Relaxed structures: P63/mmc Ti3Al(0001) on F-43m BAs(111)A

4 cells of Ti3Al(0001) on 12 of BAs(111)A, with [2-1-10] along [2-1-1]; the film is strained by +2.0% and +2.0% in the plane and −1.0% along its normal. The learned potential PET-MAD placed the film on the substrate, for up to three pairs of terminations. DFT then relaxed up to 6 Å on each side of the interface, with the rest of the substrate held and the rest of the film rigid, and the same atoms of each slab alone.

The interface (20 Al, 96 As, 96 B and 60 Ti atoms), relaxed in r2SCAN+rVV10:
272
Lattice="10.1409 5.8548 0 -10.1409 5.8548 0 0 0 44.8" pbc="T T F"
B -0.001 1.955 6.587
B -3.381 7.81 6.587
B 3.38 7.81 6.587
As -3.376 3.907 7.055
As 3.384 3.907 7.055
As 0.004 9.762 7.055
As -1.651 0.999 7.336
As 1.657 1.001 7.341
As 0.003 3.866 7.343
As -5.031 6.854 7.336
As -1.723 6.856 7.341
As 1.73 6.854 7.336
As 5.038 6.856 7.341
As -3.378 9.721 7.343
As 3.383 9.721 7.343
B -3.377 2.045 7.938
B 3.383 2.045 7.938
B -4.987 4.835 7.937
B -1.767 4.835 7.938
B 1.773 4.835 7.937
B 4.994 4.835 7.938
B 0.003 7.9 7.938
B -1.607 10.69 7.937
B 1.613 10.69 7.938
B 0.006 1.957 8.34
B -3.374 7.812 8.34
B 3.386 7.812 8.34
As -3.377 1.963 10.069
As 3.384 1.963 10.069
As -5.061 4.877 10.069
As -1.695 4.878 10.07
As 1.699 4.877 10.069
As 5.066 4.878 10.07
As 0.004 7.818 10.069
As -1.681 10.732 10.069
As 1.685 10.733 10.07
As 0.002 1.953 10.279
As -3.379 7.808 10.279
As 3.382 7.808 10.279
B -5.045 2.942 10.816
B -1.713 2.944 10.817
B 1.716 2.942 10.816
B 5.047 2.944 10.817
B -3.379 5.826 10.817
B 3.382 5.826 10.817
B -6.759 5.855 10.771
B 0.001 5.855 10.771
B 6.762 5.855 10.771
B -1.664 8.797 10.816
B 1.667 8.799 10.817
B 0.002 11.681 10.817
As 0 0 12.874
As -5.07 2.927 12.874
As -1.69 2.927 12.874
As 1.69 2.927 12.874
As 5.07 2.927 12.874
As -6.761 5.855 12.874
As -3.38 5.855 12.874
As 0 5.855 12.874
As 3.38 5.855 12.874
As 6.761 5.855 12.874
As -1.69 8.782 12.874
As 1.69 8.782 12.874
B -1.69 0.976 13.564
B 1.69 0.976 13.564
B -6.761 3.903 13.564
B -3.38 3.903 13.564
B 0 3.903 13.564
B 3.38 3.903 13.564
B 6.761 3.903 13.564
B -5.07 6.831 13.564
B -1.69 6.831 13.564
B 1.69 6.831 13.564
B 5.07 6.831 13.564
B 0 9.758 13.564
As -1.69 0.976 15.634
As 1.69 0.976 15.634
As -6.761 3.903 15.634
As -3.38 3.903 15.634
As 0 3.903 15.634
As 3.38 3.903 15.634
As 6.761 3.903 15.634
As -5.07 6.831 15.634
As -1.69 6.831 15.634
As 1.69 6.831 15.634
As 5.07 6.831 15.634
As 0 9.758 15.634
B -3.38 1.952 16.324
B 0 1.952 16.324
B 3.38 1.952 16.324
B -8.451 4.879 16.324
B -5.07 4.879 16.324
B -1.69 4.879 16.324
B 1.69 4.879 16.324
B 5.07 4.879 16.324
B 8.451 4.879 16.324
B -3.38 7.806 16.324
B 0 7.806 16.324
B 3.38 7.806 16.324
As -3.38 1.952 18.394
As 0 1.952 18.394
As 3.38 1.952 18.394
As -8.451 4.879 18.394
As -5.07 4.879 18.394
As -1.69 4.879 18.394
As 1.69 4.879 18.394
As 5.07 4.879 18.394
As 8.451 4.879 18.394
As -3.38 7.806 18.394
As 0 7.806 18.394
As 3.38 7.806 18.394
B 0 0 19.084
B -5.07 2.927 19.084
B -1.69 2.927 19.084
B 1.69 2.927 19.084
B 5.07 2.927 19.084
B -6.761 5.855 19.084
B -3.38 5.855 19.084
B 0 5.855 19.084
B 3.38 5.855 19.084
B 6.761 5.855 19.084
B -1.69 8.782 19.084
B 1.69 8.782 19.084
As 0 0 21.154
As -5.07 2.927 21.154
As -1.69 2.927 21.154
As 1.69 2.927 21.154
As 5.07 2.927 21.154
As -6.761 5.855 21.154
As -3.38 5.855 21.154
As 0 5.855 21.154
As 3.38 5.855 21.154
As 6.761 5.855 21.154
As -1.69 8.782 21.154
As 1.69 8.782 21.154
B -1.69 0.976 21.844
B 1.69 0.976 21.844
B -6.761 3.903 21.844
B -3.38 3.903 21.844
B 0 3.903 21.844
B 3.38 3.903 21.844
B 6.761 3.903 21.844
B -5.07 6.831 21.844
B -1.69 6.831 21.844
B 1.69 6.831 21.844
B 5.07 6.831 21.844
B 0 9.758 21.844
As -1.692 0.994 23.9
As 1.67 0.965 23.916
As -3.394 3.91 23.913
As 0.008 3.897 23.947
As 3.377 3.926 23.894
As -5.057 6.826 23.92
As -1.699 6.84 23.915
As 1.681 6.824 23.915
As 5.079 6.826 23.895
As -3.375 9.745 23.917
As 0.009 9.761 23.899
As 3.377 9.751 23.964
B 3.38 1.962 24.478
B -1.7 4.889 24.54
B 8.463 4.898 24.513
B -3.386 1.963 24.588
B 1.698 4.895 24.641
B 5.083 4.877 24.561
B -0.011 7.811 24.592
B 3.385 7.76 24.586
B 1.674 10.733 24.633
B -0.018 1.932 24.663
B -5.068 4.887 24.651
B -3.38 7.8 24.652
As 3.372 1.964 26.485
As 8.53 4.954 26.528
As -1.82 4.945 26.575
As 5.082 4.897 26.614
As 3.395 7.628 26.655
As 0.001 7.829 26.69
As 6.751 7.795 26.679
As 1.653 10.717 26.735
As -0.004 1.928 26.793
As -5.044 4.899 26.796
As 1.709 4.888 26.75
As -3.379 7.781 26.839
B 1.767 2.88 27.317
B 4.941 2.972 27.32
B -1.738 3.096 27.337
B -0.125 5.803 27.302
B 6.85 5.77 27.308
B -6.839 5.977 27.327
B 1.817 8.701 27.336
B 4.935 8.761 27.326
B -1.765 8.985 27.313
Ti 3.582 5.1 28.63
Ti -9.03 6.441 28.815
Ti -3.888 3.499 29.01
Ti 6.22 3.604 29.015
Ti 1.106 6.532 28.991
Ti -1.468 10.789 29.017
Ti -1.307 4.858 29.102
Al -3.892 6.389 29.075
Ti -1.392 7.753 29.076
Ti -6.555 7.862 29.09
Ti -1.34 1.942 29.154
Ti -6.311 4.895 29.156
Ti 3.675 7.968 29.17
Al 1.212 3.445 29.313
Al 6.247 6.396 29.298
Al 1.196 9.377 29.299
Al -0.456 0.489 31.316
Ti -3.051 2.031 31.349
Al 4.549 3.504 31.278
Ti 2.064 4.935 31.287
Ti -8.067 4.95 31.342
Ti -3.048 4.985 31.269
Ti 4.585 6.332 31.304
Ti -5.503 6.438 31.327
Al -0.474 6.386 31.334
Ti -3.059 7.885 31.295
Ti -0.483 9.291 31.343
Ti 1.982 1.931 31.375
Al -5.519 3.475 31.366
Ti -0.474 3.476 31.371
Ti 7.168 4.954 31.391
Ti 2.027 7.863 31.403
Ti -1.299 1.989 33.624
Ti -3.892 3.474 33.623
Al 1.211 3.479 33.624
Ti -6.369 4.917 33.624
Ti 3.772 4.917 33.624
Ti -1.31 4.975 33.623
Ti -8.962 6.401 33.623
Al -3.86 6.407 33.624
Ti 1.179 6.401 33.623
Al 6.281 6.407 33.624
Ti -1.299 7.844 33.624
Ti -6.38 7.902 33.623
Ti 3.76 7.902 33.623
Ti -3.892 9.329 33.623
Al 1.21 9.334 33.624
Ti -1.31 10.83 33.623
Al -0.479 0.55 35.88
Ti -3.025 1.991 35.945
Ti 2.042 2.037 35.944
Al -5.549 3.478 35.88
Ti -0.453 3.478 35.941
Al 4.592 3.478 35.88
Ti -8.095 4.919 35.945
Ti 2.045 4.919 35.945
Ti -3.028 4.965 35.944
Ti 7.113 4.965 35.944
Ti -5.523 6.405 35.941
Al -0.478 6.405 35.88
Ti 4.618 6.405 35.941
Ti -3.025 7.846 35.945
Ti 2.042 7.892 35.944
Ti -0.452 9.333 35.941
Ti -1.266 1.914 38.135
Ti -3.976 3.474 38.14
Ti -6.337 4.841 38.135
Ti 3.804 4.841 38.135
Ti -1.268 5.032 38.135
Ti -9.046 6.402 38.14
Ti 1.095 6.402 38.14
Ti -1.267 7.769 38.135
Ti -6.339 7.96 38.135
Ti 3.802 7.96 38.135
Ti -3.976 9.329 38.14
Ti -1.268 10.887 38.135
Al 1.208 3.474 38.244
Al -3.862 6.402 38.244
Al 6.279 6.402 38.244
Al 1.208 9.329 38.244

The strained slab of P63/mmc Ti3Al(0001) alone (20 Al and 60 Ti atoms), relaxed in r2SCAN+rVV10:
80
Lattice="10.1409 5.8548 0 -10.1409 5.8548 0 0 0 22.4" pbc="T T F"
Al 1.209 3.49 6.587
Al -3.861 6.418 6.587
Al 6.28 6.418 6.587
Al 1.209 9.345 6.587
Ti -1.284 1.949 6.726
Ti -3.941 3.49 6.722
Ti -6.355 4.876 6.726
Ti 3.786 4.876 6.726
Ti -1.285 5.032 6.726
Ti -9.012 6.418 6.722
Ti 1.129 6.418 6.722
Ti -1.284 7.803 6.726
Ti -6.355 7.959 6.726
Ti 3.786 7.959 6.726
Ti -3.941 9.345 6.722
Ti -1.285 10.886 6.726
Ti -3.024 2.001 8.873
Ti 2.043 2.051 8.873
Ti -0.456 3.491 8.871
Ti -8.095 4.929 8.873
Ti 2.046 4.929 8.873
Ti -3.027 4.979 8.873
Ti 7.114 4.979 8.873
Ti -5.526 6.419 8.871
Ti 4.615 6.419 8.871
Ti -3.024 7.856 8.873
Ti 2.043 7.906 8.873
Ti -0.456 9.346 8.871
Al -0.478 0.563 8.952
Al -5.548 3.49 8.952
Al 4.593 3.49 8.952
Al -0.478 6.418 8.952
Ti -1.301 2.001 11.199
Ti -3.894 3.485 11.198
Al 1.208 3.491 11.199
Ti -6.372 4.928 11.199
Ti 3.769 4.928 11.199
Ti -1.312 4.986 11.199
Ti -8.964 6.413 11.198
Al -3.862 6.418 11.199
Ti 1.177 6.413 11.198
Al 6.279 6.418 11.199
Ti -6.383 7.914 11.199
Ti -1.301 7.855 11.199
Ti 3.758 7.914 11.199
Ti -3.894 9.34 11.198
Al 1.208 9.345 11.199
Ti -1.312 10.841 11.199
Al -0.481 0.562 13.456
Ti -3.027 2.003 13.52
Ti 2.04 2.049 13.52
Al -5.551 3.489 13.456
Ti -0.455 3.49 13.517
Al 4.59 3.489 13.456
Ti -8.098 4.93 13.52
Ti 2.043 4.93 13.52
Ti -3.031 4.976 13.52
Ti 7.11 4.976 13.52
Ti -5.525 6.417 13.517
Al -0.481 6.417 13.456
Ti 4.616 6.417 13.517
Ti -3.027 7.858 13.52
Ti 2.04 7.903 13.52
Ti -0.455 9.344 13.517
Ti -1.269 1.925 15.71
Ti -3.978 3.486 15.715
Ti -6.339 4.853 15.71
Ti 3.802 4.853 15.71
Ti -1.271 5.043 15.71
Ti -9.048 6.413 15.715
Ti 1.092 6.413 15.715
Ti -1.269 7.78 15.71
Ti -6.341 7.971 15.71
Ti 3.8 7.971 15.71
Ti -3.978 9.341 15.715
Ti -1.271 10.898 15.71
Al 1.206 3.486 15.819
Al -3.864 6.413 15.819
Al 6.277 6.413 15.819
Al 1.206 9.341 15.819
